Relaxed structures from a DFT study of these cases:
- a 2-atom Ta cluster on bare TaC(100)
- a single Ta adatom on bare TaC(100)
- a 3-atom Ta cluster on bare TaC(100)
- a 4-atom Ta cluster on bare TaC(100)
- a 5-atom Ta cluster on bare TaC(100)
- a 6-atom Ta cluster on bare TaC(100)

They can include metastable forms and reference structures, such as a clean host or a free molecule. Learned potentials proposed many of the starting structures, and made any amorphous part.

A slab (C52Ta58, net moment 1.3 μB), relaxed in r2SCAN+rVV10 with the first 52 atoms held:
110
Lattice="11.3545 0 0 0 11.3545 0 0 0 25.2" pbc="T T F"
C 0 0 2
Ta 2.184 0.437 2
C 4.367 0.873 2
Ta 6.551 1.31 2
C 8.734 1.747 2
Ta 10.918 2.184 2
C 1.747 2.62 2
Ta 3.93 3.057 2
C 6.114 3.494 2
Ta 8.298 3.93 2
C 10.481 4.367 2
Ta 1.31 4.804 2
C 3.494 5.24 2
Ta 5.677 5.677 2
C 7.861 6.114 2
Ta 10.044 6.551 2
C 0.873 6.987 2
Ta 3.057 7.424 2
C 5.24 7.861 2
Ta 7.424 8.298 2
C 9.608 8.734 2
Ta 0.437 9.171 2
C 2.62 9.608 2
Ta 4.804 10.044 2
C 6.987 10.481 2
Ta 9.171 10.918 2
Ta 0 0 4.227
C 2.184 0.437 4.227
Ta 4.367 0.873 4.227
C 6.551 1.31 4.227
Ta 8.734 1.747 4.227
C 10.918 2.184 4.227
Ta 1.747 2.62 4.227
C 3.93 3.057 4.227
Ta 6.114 3.494 4.227
C 8.298 3.93 4.227
Ta 10.481 4.367 4.227
C 1.31 4.804 4.227
Ta 3.494 5.24 4.227
C 5.677 5.677 4.227
Ta 7.861 6.114 4.227
C 10.044 6.551 4.227
Ta 0.873 6.987 4.227
C 3.057 7.424 4.227
Ta 5.24 7.861 4.227
C 7.424 8.298 4.227
Ta 9.608 8.734 4.227
C 0.437 9.171 4.227
Ta 2.62 9.608 4.227
C 4.804 10.044 4.227
Ta 6.987 10.481 4.227
C 9.171 10.918 4.227
Ta 2.168 0.453 6.397
Ta 3.939 3.05 6.392
Ta 1.291 4.775 6.386
Ta 5.719 5.684 6.403
Ta 10.006 6.547 6.415
Ta 3.076 7.425 6.369
Ta 0.407 9.19 6.393
Ta 4.822 10.058 6.398
C 4.361 0.878 6.492
Ta 6.569 1.317 6.526
C 8.731 1.743 6.472
Ta 10.895 2.16 6.538
C 1.744 2.618 6.498
C 6.112 3.502 6.476
Ta 8.305 3.921 6.531
C 10.484 4.365 6.474
C 3.497 5.244 6.466
C 7.865 6.117 6.487
C 0.877 6.982 6.459
C 5.239 7.865 6.487
Ta 7.446 8.307 6.539
C 9.61 8.734 6.457
C 2.619 9.607 6.463
C 6.981 10.481 6.469
Ta 9.155 10.917 6.532
C 11.352 11.345 6.486
Ta 3.477 5.256 8.53
Ta 0.912 6.994 8.521
Ta 2.626 9.593 8.531
Ta 4.312 0.861 8.604
Ta 1.781 2.643 8.615
Ta 6.016 3.545 8.636
Ta 10.558 4.448 8.634
Ta 5.176 7.856 8.589
Ta 9.698 8.679 8.643
C 2.189 0.424 8.745
C 6.545 1.321 8.658
Ta 8.728 1.754 8.713
C 10.905 2.17 8.665
C 3.91 3.078 8.746
C 8.299 3.917 8.658
C 1.33 4.82 8.711
C 5.656 5.683 8.72
Ta 7.851 6.103 8.675
C 10.093 6.542 8.715
C 3.061 7.427 8.717
C 7.429 8.29 8.675
C 0.463 9.153 8.731
C 4.763 10.045 8.704
Ta 6.885 10.445 8.674
C 9.158 10.924 8.655
Ta 0.087 11.292 8.655
Ta 6.54 1.325 10.705
Ta 10.928 2.172 10.694
Ta 8.297 4.004 10.687
Ta 7.705 8.366 10.658
Ta 8.985 10.803 10.693
Ta 8.718 1.794 11.828

A slab (C52Ta58, net moment 0.4 μB), relaxed in r2SCAN+rVV10 with the first 52 atoms held:
110
Lattice="11.3545 0 0 0 11.3545 0 0 0 25.2" pbc="T T F"
C 0 0 2
Ta 2.184 0.437 2
C 4.367 0.873 2
Ta 6.551 1.31 2
C 8.734 1.747 2
Ta 10.918 2.184 2
C 1.747 2.62 2
Ta 3.93 3.057 2
C 6.114 3.494 2
Ta 8.298 3.93 2
C 10.481 4.367 2
Ta 1.31 4.804 2
C 3.494 5.24 2
Ta 5.677 5.677 2
C 7.861 6.114 2
Ta 10.044 6.551 2
C 0.873 6.987 2
Ta 3.057 7.424 2
C 5.24 7.861 2
Ta 7.424 8.298 2
C 9.608 8.734 2
Ta 0.437 9.171 2
C 2.62 9.608 2
Ta 4.804 10.044 2
C 6.987 10.481 2
Ta 9.171 10.918 2
Ta 0 0 4.227
C 2.184 0.437 4.227
Ta 4.367 0.873 4.227
C 6.551 1.31 4.227
Ta 8.734 1.747 4.227
C 10.918 2.184 4.227
Ta 1.747 2.62 4.227
C 3.93 3.057 4.227
Ta 6.114 3.494 4.227
C 8.298 3.93 4.227
Ta 10.481 4.367 4.227
C 1.31 4.804 4.227
Ta 3.494 5.24 4.227
C 5.677 5.677 4.227
Ta 7.861 6.114 4.227
C 10.044 6.551 4.227
Ta 0.873 6.987 4.227
C 3.057 7.424 4.227
Ta 5.24 7.861 4.227
C 7.424 8.298 4.227
Ta 9.608 8.734 4.227
C 0.437 9.171 4.227
Ta 2.62 9.608 4.227
C 4.804 10.044 4.227
Ta 6.987 10.481 4.227
C 9.171 10.918 4.227
Ta 2.18 0.454 6.372
Ta 6.558 1.316 6.396
Ta 10.907 2.205 6.407
Ta 3.932 3.085 6.405
C 10.476 4.367 6.426
Ta 3.065 7.395 6.404
Ta 0.423 9.142 6.391
Ta 4.83 10.027 6.392
Ta 9.158 10.906 6.393
C 0 0.001 6.463
C 4.366 0.874 6.467
C 8.731 1.743 6.488
C 1.743 2.622 6.484
C 6.103 3.49 6.484
Ta 8.278 3.949 6.519
Ta 1.288 4.814 6.539
C 3.491 5.24 6.51
Ta 5.683 5.682 6.541
C 7.856 6.114 6.467
Ta 10.04 6.537 6.508
C 0.876 6.987 6.487
C 5.24 7.863 6.481
Ta 7.436 8.277 6.535
C 9.614 8.738 6.477
C 2.624 9.608 6.465
C 6.99 10.48 6.497
Ta 0.017 0.021 8.531
Ta 4.357 0.851 8.534
Ta 2.608 9.638 8.528
Ta 8.743 1.696 8.601
Ta 1.775 2.567 8.592
Ta 6.072 3.392 8.646
Ta 10.489 4.293 8.619
C 10.027 6.561 8.622
Ta 5.161 7.93 8.643
Ta 9.667 8.841 8.626
Ta 6.968 10.513 8.614
C 2.187 0.437 8.715
C 6.533 1.288 8.746
C 10.92 2.139 8.709
C 3.928 3.036 8.732
C 8.287 3.928 8.669
Ta 3.51 5.232 8.654
C 5.689 5.674 8.672
Ta 7.858 6.115 8.715
Ta 0.927 7.048 8.654
C 3.058 7.449 8.73
C 7.436 8.289 8.664
C 0.457 9.189 8.732
C 4.787 10.057 8.719
C 9.182 10.931 8.741
C 1.321 4.808 8.752
Ta 8.383 3.937 10.719
Ta 0.663 4.657 10.704
Ta 5.654 5.652 10.705
Ta 10.162 6.56 10.657
Ta 7.415 8.309 10.697
Ta 7.869 6.115 11.834

A slab (C52Ta58, net moment 0.8 μB), relaxed in RPBE with the first 52 atoms held:
110
Lattice="11.3545 0 0 0 11.3545 0 0 0 25.2" pbc="T T F"
C 0 0 2
Ta 2.184 0.437 2
C 4.367 0.873 2
Ta 6.551 1.31 2
C 8.734 1.747 2
Ta 10.918 2.184 2
C 1.747 2.62 2
Ta 3.93 3.057 2
C 6.114 3.494 2
Ta 8.298 3.93 2
C 10.481 4.367 2
Ta 1.31 4.804 2
C 3.494 5.24 2
Ta 5.677 5.677 2
C 7.861 6.114 2
Ta 10.044 6.551 2
C 0.873 6.987 2
Ta 3.057 7.424 2
C 5.24 7.861 2
Ta 7.424 8.298 2
C 9.608 8.734 2
Ta 0.437 9.171 2
C 2.62 9.608 2
Ta 4.804 10.044 2
C 6.987 10.481 2
Ta 9.171 10.918 2
Ta 0 0 4.227
C 2.184 0.437 4.227
Ta 4.367 0.873 4.227
C 6.551 1.31 4.227
Ta 8.734 1.747 4.227
C 10.918 2.184 4.227
Ta 1.747 2.62 4.227
C 3.93 3.057 4.227
Ta 6.114 3.494 4.227
C 8.298 3.93 4.227
Ta 10.481 4.367 4.227
C 1.31 4.804 4.227
Ta 3.494 5.24 4.227
C 5.677 5.677 4.227
Ta 7.861 6.114 4.227
C 10.044 6.551 4.227
Ta 0.873 6.987 4.227
C 3.057 7.424 4.227
Ta 5.24 7.861 4.227
C 7.424 8.298 4.227
Ta 9.608 8.734 4.227
C 0.437 9.171 4.227
Ta 2.62 9.608 4.227
C 4.804 10.044 4.227
Ta 6.987 10.481 4.227
C 9.171 10.918 4.227
Ta 6.537 1.324 6.428
C 1.747 2.62 6.441
C 10.482 4.367 6.441
Ta 5.691 5.663 6.428
Ta 3.049 7.422 6.423
Ta 7.44 8.279 6.421
Ta 0.437 9.171 6.439
Ta 4.787 10.063 6.421
Ta 9.179 10.92 6.422
C 4.358 0.871 6.524
C 8.725 1.736 6.5
Ta 10.91 2.184 6.517
Ta 3.933 3.058 6.536
C 6.114 3.493 6.523
Ta 8.295 3.93 6.537
Ta 1.318 4.804 6.517
C 3.503 5.252 6.5
C 7.87 6.116 6.524
C 0.88 6.997 6.531
C 5.247 7.865 6.493
C 9.61 8.729 6.524
C 2.618 9.613 6.523
C 6.98 10.477 6.493
C 11.347 11.345 6.531
Ta 2.168 0.46 6.568
Ta 10.06 6.527 6.568
Ta 1.74 2.62 8.639
Ta 10.488 4.367 8.639
Ta 5.249 7.886 8.586
Ta 9.591 8.759 8.63
Ta 2.636 9.583 8.63
Ta 6.979 10.455 8.586
Ta 4.407 0.826 8.703
Ta 8.68 1.657 8.669
C 10.887 2.176 8.7
C 3.932 3.072 8.701
Ta 6.114 3.494 8.683
C 8.296 3.915 8.701
C 1.34 4.811 8.701
Ta 3.547 5.33 8.669
Ta 7.821 6.161 8.703
Ta 0.917 7.055 8.698
Ta 11.311 11.287 8.698
C 6.542 1.283 8.781
C 5.686 5.704 8.781
C 3.077 7.448 8.808
C 7.423 8.3 8.806
C 0.437 9.171 8.839
C 4.804 10.041 8.806
C 9.151 10.894 8.808
C 2.158 0.438 8.858
C 10.069 6.549 8.857
Ta 10.886 2.494 10.789
Ta 3.809 3.088 10.751
Ta 8.418 3.901 10.752
Ta 1.341 4.493 10.789
Ta 2.017 1.187 10.915
Ta 10.211 5.802 10.914

A slab (C52Ta58), relaxed in PBEsol with the first 52 atoms held:
110
Lattice="11.3545 0 0 0 11.3545 0 0 0 25.2" pbc="T T F"
C 0 0 2
Ta 2.184 0.437 2
C 4.367 0.873 2
Ta 6.551 1.31 2
C 8.734 1.747 2
Ta 10.918 2.184 2
C 1.747 2.62 2
Ta 3.93 3.057 2
C 6.114 3.494 2
Ta 8.298 3.93 2
C 10.481 4.367 2
Ta 1.31 4.804 2
C 3.494 5.24 2
Ta 5.677 5.677 2
C 7.861 6.114 2
Ta 10.044 6.551 2
C 0.873 6.987 2
Ta 3.057 7.424 2
C 5.24 7.861 2
Ta 7.424 8.298 2
C 9.608 8.734 2
Ta 0.437 9.171 2
C 2.62 9.608 2
Ta 4.804 10.044 2
C 6.987 10.481 2
Ta 9.171 10.918 2
Ta 0 0 4.227
C 2.184 0.437 4.227
Ta 4.367 0.873 4.227
C 6.551 1.31 4.227
Ta 8.734 1.747 4.227
C 10.918 2.184 4.227
Ta 1.747 2.62 4.227
C 3.93 3.057 4.227
Ta 6.114 3.494 4.227
C 8.298 3.93 4.227
Ta 10.481 4.367 4.227
C 1.31 4.804 4.227
Ta 3.494 5.24 4.227
C 5.677 5.677 4.227
Ta 7.861 6.114 4.227
C 10.044 6.551 4.227
Ta 0.873 6.987 4.227
C 3.057 7.424 4.227
Ta 5.24 7.861 4.227
C 7.424 8.298 4.227
Ta 9.608 8.734 4.227
C 0.437 9.171 4.227
Ta 2.62 9.608 4.227
C 4.804 10.044 4.227
Ta 6.987 10.481 4.227
C 9.171 10.918 4.227
Ta 6.537 1.323 6.391
C 1.749 2.622 6.391
C 10.48 4.366 6.391
Ta 5.691 5.663 6.391
Ta 3.05 7.423 6.383
Ta 7.439 8.279 6.386
Ta 0.437 9.171 6.398
Ta 4.788 10.063 6.386
Ta 9.177 10.918 6.383
Ta 2.169 0.462 6.508
C 4.359 0.871 6.477
C 8.726 1.735 6.455
Ta 10.913 2.182 6.46
Ta 3.933 3.057 6.476
C 6.115 3.493 6.478
Ta 8.296 3.932 6.476
Ta 1.315 4.805 6.46
C 3.502 5.253 6.454
C 7.869 6.117 6.477
Ta 10.058 6.525 6.508
C 0.881 6.998 6.481
C 5.248 7.864 6.452
C 9.61 8.729 6.477
C 2.618 9.613 6.477
C 6.98 10.478 6.452
C 11.346 11.344 6.481
Ta 1.735 2.626 8.546
Ta 10.493 4.361 8.546
Ta 5.248 7.885 8.513
Ta 9.593 8.758 8.549
Ta 2.635 9.584 8.55
Ta 6.979 10.457 8.514
Ta 4.405 0.829 8.616
Ta 8.683 1.658 8.585
C 10.887 2.173 8.615
C 3.93 3.074 8.616
Ta 6.114 3.494 8.594
C 8.298 3.914 8.616
C 1.341 4.814 8.615
Ta 3.545 5.33 8.585
Ta 7.823 6.158 8.615
Ta 0.915 7.054 8.606
Ta 11.313 11.287 8.606
C 6.541 1.286 8.699
C 5.687 5.702 8.699
C 3.074 7.447 8.716
C 7.426 8.297 8.715
C 0.437 9.171 8.742
C 4.802 10.044 8.715
C 9.153 10.895 8.716
C 2.155 0.445 8.77
C 10.073 6.542 8.771
Ta 3.771 3.089 10.632
Ta 8.456 3.899 10.632
Ta 10.891 2.514 10.666
Ta 1.337 4.473 10.666
Ta 1.995 1.219 10.784
Ta 10.233 5.768 10.784

A slab (C52Ta58, net moment 0.8 μB), relaxed in RPBE with the first 52 atoms held:
110
Lattice="11.3545 0 0 0 11.3545 0 0 0 25.2" pbc="T T F"
C 0 0 2
Ta 2.184 0.437 2
C 4.367 0.873 2
Ta 6.551 1.31 2
C 8.734 1.747 2
Ta 10.918 2.184 2
C 1.747 2.62 2
Ta 3.93 3.057 2
C 6.114 3.494 2
Ta 8.298 3.93 2
C 10.481 4.367 2
Ta 1.31 4.804 2
C 3.494 5.24 2
Ta 5.677 5.677 2
C 7.861 6.114 2
Ta 10.044 6.551 2
C 0.873 6.987 2
Ta 3.057 7.424 2
C 5.24 7.861 2
Ta 7.424 8.298 2
C 9.608 8.734 2
Ta 0.437 9.171 2
C 2.62 9.608 2
Ta 4.804 10.044 2
C 6.987 10.481 2
Ta 9.171 10.918 2
Ta 0 0 4.227
C 2.184 0.437 4.227
Ta 4.367 0.873 4.227
C 6.551 1.31 4.227
Ta 8.734 1.747 4.227
C 10.918 2.184 4.227
Ta 1.747 2.62 4.227
C 3.93 3.057 4.227
Ta 6.114 3.494 4.227
C 8.298 3.93 4.227
Ta 10.481 4.367 4.227
C 1.31 4.804 4.227
Ta 3.494 5.24 4.227
C 5.677 5.677 4.227
Ta 7.861 6.114 4.227
C 10.044 6.551 4.227
Ta 0.873 6.987 4.227
C 3.057 7.424 4.227
Ta 5.24 7.861 4.227
C 7.424 8.298 4.227
Ta 9.608 8.734 4.227
C 0.437 9.171 4.227
Ta 2.62 9.608 4.227
C 4.804 10.044 4.227
Ta 6.987 10.481 4.227
C 9.171 10.918 4.227
Ta 2.168 0.449 6.429
Ta 3.938 3.052 6.425
Ta 1.294 4.779 6.418
Ta 5.711 5.682 6.435
Ta 10.014 6.546 6.447
Ta 3.073 7.426 6.401
Ta 0.412 9.187 6.423
Ta 4.819 10.057 6.432
C 4.361 0.878 6.519
C 8.731 1.743 6.508
C 1.745 2.618 6.526
C 6.112 3.501 6.509
C 10.484 4.364 6.506
C 3.495 5.244 6.494
C 7.864 6.117 6.519
C 0.877 6.982 6.486
C 5.239 7.864 6.515
C 9.611 8.733 6.49
C 2.619 9.607 6.49
C 6.983 10.483 6.501
C 11.352 11.347 6.517
Ta 6.566 1.317 6.562
Ta 10.897 2.163 6.575
Ta 8.303 3.922 6.566
Ta 7.442 8.309 6.571
Ta 9.156 10.917 6.568
Ta 3.479 5.255 8.586
Ta 0.907 6.992 8.575
Ta 5.177 7.858 8.642
Ta 2.624 9.595 8.584
Ta 4.312 0.863 8.653
C 6.542 1.32 8.729
C 10.907 2.17 8.734
Ta 1.78 2.639 8.667
Ta 6.024 3.542 8.697
C 8.297 3.923 8.725
Ta 10.553 4.439 8.692
Ta 7.853 6.109 8.725
C 7.43 8.293 8.736
Ta 9.689 8.68 8.699
Ta 6.894 10.448 8.729
C 9.159 10.921 8.722
Ta 0.082 11.294 8.709
C 2.188 0.425 8.816
Ta 8.727 1.756 8.777
C 3.912 3.078 8.815
C 1.33 4.818 8.784
C 5.656 5.688 8.793
C 10.09 6.541 8.779
C 3.059 7.427 8.785
C 0.461 9.152 8.799
C 4.762 10.046 8.776
Ta 6.529 1.325 10.808
Ta 10.93 2.174 10.793
Ta 8.288 4.013 10.784
Ta 7.673 8.39 10.757
Ta 9.015 10.794 10.789
Ta 8.712 1.797 11.991

A slab (C52Ta58), relaxed in PBEsol with the first 52 atoms held:
110
Lattice="11.3545 0 0 0 11.3545 0 0 0 25.2" pbc="T T F"
C 0 0 2
Ta 2.184 0.437 2
C 4.367 0.873 2
Ta 6.551 1.31 2
C 8.734 1.747 2
Ta 10.918 2.184 2
C 1.747 2.62 2
Ta 3.93 3.057 2
C 6.114 3.494 2
Ta 8.298 3.93 2
C 10.481 4.367 2
Ta 1.31 4.804 2
C 3.494 5.24 2
Ta 5.677 5.677 2
C 7.861 6.114 2
Ta 10.044 6.551 2
C 0.873 6.987 2
Ta 3.057 7.424 2
C 5.24 7.861 2
Ta 7.424 8.298 2
C 9.608 8.734 2
Ta 0.437 9.171 2
C 2.62 9.608 2
Ta 4.804 10.044 2
C 6.987 10.481 2
Ta 9.171 10.918 2
Ta 0 0 4.227
C 2.184 0.437 4.227
Ta 4.367 0.873 4.227
C 6.551 1.31 4.227
Ta 8.734 1.747 4.227
C 10.918 2.184 4.227
Ta 1.747 2.62 4.227
C 3.93 3.057 4.227
Ta 6.114 3.494 4.227
C 8.298 3.93 4.227
Ta 10.481 4.367 4.227
C 1.31 4.804 4.227
Ta 3.494 5.24 4.227
C 5.677 5.677 4.227
Ta 7.861 6.114 4.227
C 10.044 6.551 4.227
Ta 0.873 6.987 4.227
C 3.057 7.424 4.227
Ta 5.24 7.861 4.227
C 7.424 8.298 4.227
Ta 9.608 8.734 4.227
C 0.437 9.171 4.227
Ta 2.62 9.608 4.227
C 4.804 10.044 4.227
Ta 6.987 10.481 4.227
C 9.171 10.918 4.227
Ta 2.17 0.449 6.39
Ta 3.938 3.051 6.388
Ta 1.296 4.781 6.382
C 3.496 5.244 6.45
Ta 5.709 5.681 6.395
Ta 10.015 6.546 6.408
C 0.876 6.982 6.445
Ta 3.072 7.426 6.367
C 9.613 8.732 6.442
Ta 0.413 9.185 6.385
C 2.619 9.607 6.446
Ta 4.818 10.059 6.394
C 6.982 10.483 6.45
C 4.361 0.878 6.47
Ta 6.568 1.318 6.497
C 8.731 1.743 6.454
Ta 10.896 2.165 6.505
C 1.746 2.618 6.476
C 6.112 3.502 6.463
Ta 8.304 3.922 6.498
C 10.485 4.366 6.458
C 7.864 6.117 6.476
C 5.239 7.865 6.467
Ta 7.444 8.311 6.5
Ta 9.154 10.917 6.497
C -0.001 11.346 6.469
Ta 3.479 5.253 8.511
Ta 0.905 6.992 8.504
Ta 2.625 9.598 8.51
Ta 4.316 0.863 8.569
C 6.547 1.319 8.639
C 10.904 2.169 8.642
Ta 1.779 2.638 8.579
Ta 6.025 3.539 8.61
C 8.298 3.919 8.634
Ta 10.552 4.438 8.604
Ta 7.854 6.109 8.634
Ta 5.175 7.857 8.554
C 7.43 8.294 8.649
Ta 9.69 8.68 8.61
Ta 6.893 10.446 8.634
C 9.159 10.925 8.629
Ta 0.084 11.298 8.614
C 2.189 0.427 8.721
Ta 8.729 1.756 8.677
C 3.912 3.077 8.72
C 1.329 4.817 8.697
C 5.659 5.689 8.71
C 10.088 6.54 8.696
C 3.061 7.427 8.693
C 0.46 9.156 8.709
C 4.764 10.045 8.691
Ta 7.7 8.431 10.63
Ta 6.548 1.313 10.677
Ta 10.919 2.185 10.664
Ta 8.292 3.994 10.657
Ta 8.997 10.795 10.658
Ta 8.716 1.791 11.791
